Relaxed structures from a DFT study of CHCHCHCC adsorbed on Si-terminated hexagonal MoSi2(10-11)

They can include metastable forms and reference structures, such as a clean host or a free molecule. Learned potentials proposed many of the starting structures, and made any amorphous part.

A slab (C5H3Mo18Si42), relaxed in rev-vdW-DF2 with the first 27 atoms held:
68
Lattice="10.3614 0 0 -1.1248 10.3002 0 0 0 22.5" pbc="T T F"
Si 4.466 0.665 6
Si 9.451 2.389 6.018
Si 7.545 4.098 6
Si 2.169 5.822 6.018
Si 0.262 7.532 6
Si 5.248 9.255 6.018
Si 1.502 1.751 6.596
Si 4.58 5.184 6.596
Si 7.659 8.617 6.596
Si 7.383 1.099 7.139
Mo 5.476 2.832 7.148
Si 0.1 4.532 7.139
Mo 8.555 6.265 7.148
Si 3.179 7.965 7.139
Mo 1.273 9.699 7.148
Mo 9.818 0.487 7.717
Mo 2.536 3.92 7.717
Mo 5.614 7.354 7.717
Si 3.408 1.566 8.296
Mo 8.417 3.292 8.287
Si 6.487 4.999 8.296
Mo 1.134 6.726 8.287
Si -0.796 8.433 8.296
Mo 4.213 10.159 8.287
Si 0.491 2.657 8.839
Si 3.57 6.09 8.839
Si 6.649 9.524 8.839
Si 4.49 3.799 9.349
Si 1.389 0.371 9.374
Si 6.361 2.109 9.416
Si 9.429 5.532 9.423
Si 7.549 7.23 9.353
Si 2.145 8.995 9.426
Si 8.748 1.481 10.049
Si 1.442 4.919 10.107
Si 4.508 8.335 10.127
Mo 2.356 2.57 10.486
Mo 5.405 5.999 10.526
Mo 8.509 9.428 10.467
Si 4.287 0.82 10.599
Si 7.362 4.282 10.602
Si 0.061 7.683 10.602
Mo 6.724 0.175 11.134
Mo 2.439 7.071 11.091
Mo 9.805 3.603 11.217
Mo 5.315 3.029 11.601
Mo 8.326 6.503 11.602
Mo 1.061 9.961 11.608
Si 3.401 4.583 11.673
Si 6.511 8.164 11.679
Si 0.209 1.184 11.766
Si 7.7 2.378 12.229
Si 3.449 9.211 12.312
Si 0.249 5.803 12.35
Si 3.346 1.712 12.826
Si 9.373 8.609 12.824
Si 7.558 10.229 12.849
Si 1.333 3.058 12.876
Si 6.438 5.136 12.899
C 2.954 5.808 12.963
Si 4.593 6.66 13.11
C 1.728 6.409 13.344
C 4.038 8.322 13.97
C 1.751 7.364 14.455
H 4.84 8.874 14.475
C 2.832 8.117 14.8
H 0.853 7.43 15.075
H 2.763 8.725 15.708

A slab (C5H3Mo18Si42), relaxed in rev-vdW-DF2 with the first 27 atoms held:
68
Lattice="10.3614 0 0 -1.1248 10.3002 0 0 0 22.5" pbc="T T F"
Si 4.466 0.665 6
Si 9.451 2.389 6.018
Si 7.545 4.098 6
Si 2.169 5.822 6.018
Si 0.262 7.532 6
Si 5.248 9.255 6.018
Si 1.502 1.751 6.596
Si 4.58 5.184 6.596
Si 7.659 8.617 6.596
Si 7.383 1.099 7.139
Mo 5.476 2.832 7.148
Si 0.1 4.532 7.139
Mo 8.555 6.265 7.148
Si 3.179 7.965 7.139
Mo 1.273 9.699 7.148
Mo 9.818 0.487 7.717
Mo 2.536 3.92 7.717
Mo 5.614 7.354 7.717
Si 3.408 1.566 8.296
Mo 8.417 3.292 8.287
Si 6.487 4.999 8.296
Mo 1.134 6.726 8.287
Si -0.796 8.433 8.296
Mo 4.213 10.159 8.287
Si 0.491 2.657 8.839
Si 3.57 6.09 8.839
Si 6.649 9.524 8.839
Si 1.404 0.365 9.352
Si 6.361 2.105 9.413
Si 4.469 3.8 9.352
Si 9.424 5.562 9.443
Si 7.545 7.243 9.387
Si 2.151 8.966 9.41
Si 4.533 8.344 10.043
Si 8.741 1.493 10.113
Si 1.45 4.898 10.072
Mo 2.317 2.551 10.52
Mo 5.447 5.99 10.493
Mo 8.508 9.436 10.48
Si 4.282 0.816 10.572
Si 7.345 4.254 10.619
Si 0.077 7.677 10.603
Mo 9.753 3.638 11.147
Mo 2.501 7.027 11.118
Mo 6.714 0.185 11.201
Mo 5.232 3.05 11.591
Mo 1.11 9.885 11.595
Si 0.344 1.145 11.72
Mo 8.37 6.545 11.684
Si 6.34 8.071 11.749
Si 3.375 4.711 11.764
Si 3.485 9.237 12.245
Si 7.505 2.347 12.33
Si 0.458 5.786 12.29
Si 3.316 1.7 12.801
Si -0.835 8.638 12.829
Si 5.942 5.027 12.902
Si 4.379 6.858 12.873
Si 7.471 9.891 12.882
C -0.15 2.369 12.989
Si 1.433 3.418 12.969
C 8.966 2.964 13.329
C 7.459 5.758 13.723
H 7.142 6.704 14.182
C 8.935 3.841 14.496
C 8.288 5.022 14.659
H 9.573 3.501 15.32
H 8.46 5.524 15.619

A slab (C5H3Mo18Si42), relaxed in rev-vdW-DF2 with the first 27 atoms held:
68
Lattice="10.3614 0 0 -1.1248 10.3002 0 0 0 22.5" pbc="T T F"
Si 4.466 0.665 6
Si 9.451 2.389 6.018
Si 7.545 4.098 6
Si 2.169 5.822 6.018
Si 0.262 7.532 6
Si 5.248 9.255 6.018
Si 1.502 1.751 6.596
Si 4.58 5.184 6.596
Si 7.659 8.617 6.596
Si 7.383 1.099 7.139
Mo 5.476 2.832 7.148
Si 0.1 4.532 7.139
Mo 8.555 6.265 7.148
Si 3.179 7.965 7.139
Mo 1.273 9.699 7.148
Mo 9.818 0.487 7.717
Mo 2.536 3.92 7.717
Mo 5.614 7.354 7.717
Si 3.408 1.566 8.296
Mo 8.417 3.292 8.287
Si 6.487 4.999 8.296
Mo 1.134 6.726 8.287
Si -0.796 8.433 8.296
Mo 4.213 10.159 8.287
Si 0.491 2.657 8.839
Si 3.57 6.09 8.839
Si 6.649 9.524 8.839
Si 7.54 7.252 9.319
Si 1.389 0.373 9.37
Si 6.364 2.094 9.409
Si 4.461 3.812 9.377
Si 9.444 5.546 9.43
Si 2.144 8.958 9.428
Si 8.788 1.489 10.078
Si 1.457 4.928 10.134
Si 4.55 8.342 10.064
Mo 2.327 2.564 10.486
Si 7.307 4.249 10.517
Mo 5.447 5.989 10.534
Mo 8.506 9.424 10.47
Si 4.261 0.825 10.57
Si 0.077 7.665 10.63
Mo 6.696 0.202 11.156
Mo 2.514 7.079 11.22
Mo 9.716 3.696 11.251
Mo 5.249 3.022 11.613
Mo 8.341 6.557 11.569
Mo 1.047 9.929 11.605
Si 3.367 4.69 11.818
Si 6.45 8.173 11.772
Si 0.307 1.312 11.852
Si 7.631 2.349 12.192
Si 3.457 9.295 12.252
Si 0.496 5.825 12.511
Si 8.763 0.023 12.828
Si 3.249 1.698 12.815
Si 4.585 7.006 12.801
Si 9.384 8.641 12.813
Si 1.528 3.391 12.868
Si 6.227 4.82 13.025
C 9.233 5.063 12.962
C 7.985 5.419 13.541
C 5.361 5.982 14.271
C 7.752 6.325 14.659
H 4.549 5.56 14.882
C 6.467 6.601 15.037
H 8.611 6.741 15.198
H 6.256 7.247 15.894
